Relaxed structures: Fm-3m Al(110) on P4mm PbTiO3(100)

3 cells of Al(110) on 2 of PbTiO3(100), with [001] along [010]; the film is strained by −2.0% and −2.1% in the plane and +2.3% along its normal. The learned potential PET-MAD placed the film on the substrate, for up to three pairs of terminations. DFT then relaxed up to 6 Å on each side of the interface, with the rest of the substrate held and the rest of the film rigid, and the same atoms of each slab alone.

The interface (Al27O30Pb10Ti10), relaxed in r2SCAN+rVV10:
77
Lattice="3.8953 0 0 0 8.2659 0 0 0 44.8" pbc="T T F"
O 0.003 2.51 6.882
O 0.003 6.643 6.882
O 1.948 0.468 6.992
O 1.948 4.601 6.992
Ti 1.946 2.236 7.071
Ti 1.946 6.369 7.071
Pb 0 0.076 8.735
Pb 0 4.209 8.735
O 1.948 2.512 8.88
O 1.948 6.645 8.88
O 1.946 0.462 10.846
O 0.001 2.549 10.843
O 1.946 4.594 10.846
O 0.001 6.682 10.843
Ti 1.941 2.227 10.866
Ti 1.941 6.36 10.866
Pb 0 0.016 12.779
O 1.948 2.542 12.779
Pb 0 4.149 12.779
O 1.948 6.676 12.779
O 1.948 0.443 14.727
Ti 1.948 2.231 14.727
O 0 2.542 14.727
O 1.948 4.576 14.727
Ti 1.948 6.364 14.727
O 0 6.676 14.727
Pb 0 0.016 16.675
O 1.948 2.542 16.675
Pb 0 4.149 16.675
O 1.948 6.676 16.675
O 1.948 0.443 18.622
Ti 1.948 2.231 18.622
O 0 2.542 18.622
O 1.948 4.576 18.622
Ti 1.948 6.364 18.622
O 0 6.676 18.622
Pb 0.003 0.034 20.546
Pb 0.003 4.14 20.535
O 1.949 2.491 20.577
O 1.948 6.738 20.561
O 1.95 4.61 22.378
Ti 1.953 2.232 22.529
O 0.002 2.534 22.51
Ti 1.954 6.417 22.503
O 0.002 6.686 22.531
O 1.95 0.449 22.645
Pb 0.008 4.382 24.175
O 1.95 2.73 24.472
O 1.946 6.345 24.496
Pb 0.018 0.131 24.608
Al 1.957 2.99 26.264
Al 1.958 5.984 26.264
Al 1.961 0.381 26.862
Al 0.011 4.495 27.632
Al 0.013 1.829 27.924
Al 0.013 7.169 27.899
Al 1.962 3.175 29.316
Al 1.962 5.832 29.314
Al 1.962 0.368 29.469
Al 0.014 1.766 30.746
Al 0.015 4.499 30.725
Al 0.015 7.236 30.738
Al 1.962 0.366 32.242
Al 1.962 3.122 32.242
Al 1.962 5.877 32.242
Al 0.013 1.74 33.702
Al 0.013 4.496 33.702
Al 0.013 7.251 33.702
Al 1.964 0.359 35.11
Al 1.964 3.115 35.11
Al 1.964 5.87 35.11
Al 0.016 1.732 36.585
Al 0.016 4.487 36.585
Al 0.016 7.243 36.585
Al 1.964 0.352 37.961
Al 1.964 3.107 37.961
Al 1.964 5.863 37.961

The strained slab of Fm-3m Al(110) alone (Al27), relaxed in r2SCAN+rVV10:
27
Lattice="3.8953 0 0 0 8.2659 0 0 0 25.6" pbc="T T F"
Al 1.971 0.383 7.076
Al 1.971 3.139 7.076
Al 1.971 5.894 7.076
Al 0.023 1.76 8.437
Al 0.023 4.516 8.437
Al 0.023 7.271 8.437
Al 1.971 0.382 9.921
Al 1.971 3.138 9.921
Al 1.971 5.893 9.921
Al 0.023 1.76 11.281
Al 0.023 4.515 11.281
Al 0.023 7.27 11.281
Al 1.97 0.382 12.797
Al 1.97 3.137 12.797
Al 1.97 5.892 12.797
Al 0.021 1.756 14.257
Al 0.021 4.511 14.257
Al 0.021 7.267 14.257
Al 1.972 0.375 15.665
Al 1.972 3.13 15.665
Al 1.972 5.886 15.665
Al 0.024 1.748 17.14
Al 0.024 4.503 17.14
Al 0.024 7.258 17.14
Al 1.973 0.368 18.516
Al 1.973 3.123 18.516
Al 1.973 5.878 18.516

The interface (Al27O30Pb10Ti10), relaxed in r2SCAN+rVV10:
77
Lattice="3.8953 0 0 0 8.2659 0 0 0 44.8" pbc="T T F"
O 1.945 2.581 6.968
Pb 0.01 3.959 6.98
O 1.945 6.714 6.968
Pb 0.01 8.092 6.98
O 1.941 0.439 8.829
Ti 1.952 2.214 8.816
O 3.893 2.579 8.848
O 1.941 4.572 8.829
Ti 1.952 6.347 8.816
O 3.893 6.712 8.848
O 1.944 2.558 10.82
Pb 0.008 4.118 10.844
O 1.944 6.691 10.82
Pb 0.008 8.251 10.844
O 1.948 0.443 12.754
Ti 1.948 2.231 12.754
O 0 2.542 12.754
O 1.948 4.576 12.754
Ti 1.948 6.364 12.754
O 0 6.676 12.754
Pb 0 0.016 14.702
O 1.948 2.542 14.702
Pb 0 4.149 14.702
O 1.948 6.676 14.702
O 1.948 0.443 16.649
Ti 1.948 2.231 16.649
O 0 2.542 16.649
O 1.948 4.576 16.649
Ti 1.948 6.364 16.649
O 0 6.676 16.649
Pb 0 0.016 18.597
O 1.948 2.542 18.597
Pb 0 4.149 18.597
O 1.948 6.676 18.597
Ti 1.94 2.242 20.53
Ti 1.932 6.405 20.528
O 1.983 0.433 20.562
O 0.009 2.536 20.56
O 1.954 4.6 20.613
O 0.002 6.705 20.597
Pb 3.753 0.135 22.414
Pb 3.832 4.235 22.431
O 1.978 2.418 22.516
O 1.968 6.77 22.541
O 1.941 4.519 24.197
Ti 1.888 2.375 24.404
Ti 1.878 6.277 24.36
O 0.002 2.749 24.628
O 2.265 0.536 24.676
O 3.882 6.473 24.688
Al 3.191 0.503 26.293
Al 3.627 3.303 26.417
Al 3.634 6.078 26.529
Al 1.538 1.926 27.821
Al 1.634 4.68 27.829
Al 1.536 7.469 27.895
Al 3.513 3.305 29.34
Al 3.506 0.567 29.379
Al 3.506 6.063 29.364
Al 1.559 1.943 30.73
Al 1.566 4.689 30.734
Al 1.56 7.438 30.743
Al 3.511 0.557 32.233
Al 3.511 3.312 32.233
Al 3.511 6.067 32.233
Al 1.562 1.931 33.692
Al 1.562 4.686 33.692
Al 1.562 7.442 33.692
Al 3.513 0.55 35.1
Al 3.513 3.305 35.1
Al 3.513 6.061 35.1
Al 1.565 1.923 36.575
Al 1.565 4.678 36.575
Al 1.565 7.433 36.575
Al 3.513 0.543 37.951
Al 3.513 3.298 37.951
Al 3.513 6.053 37.951
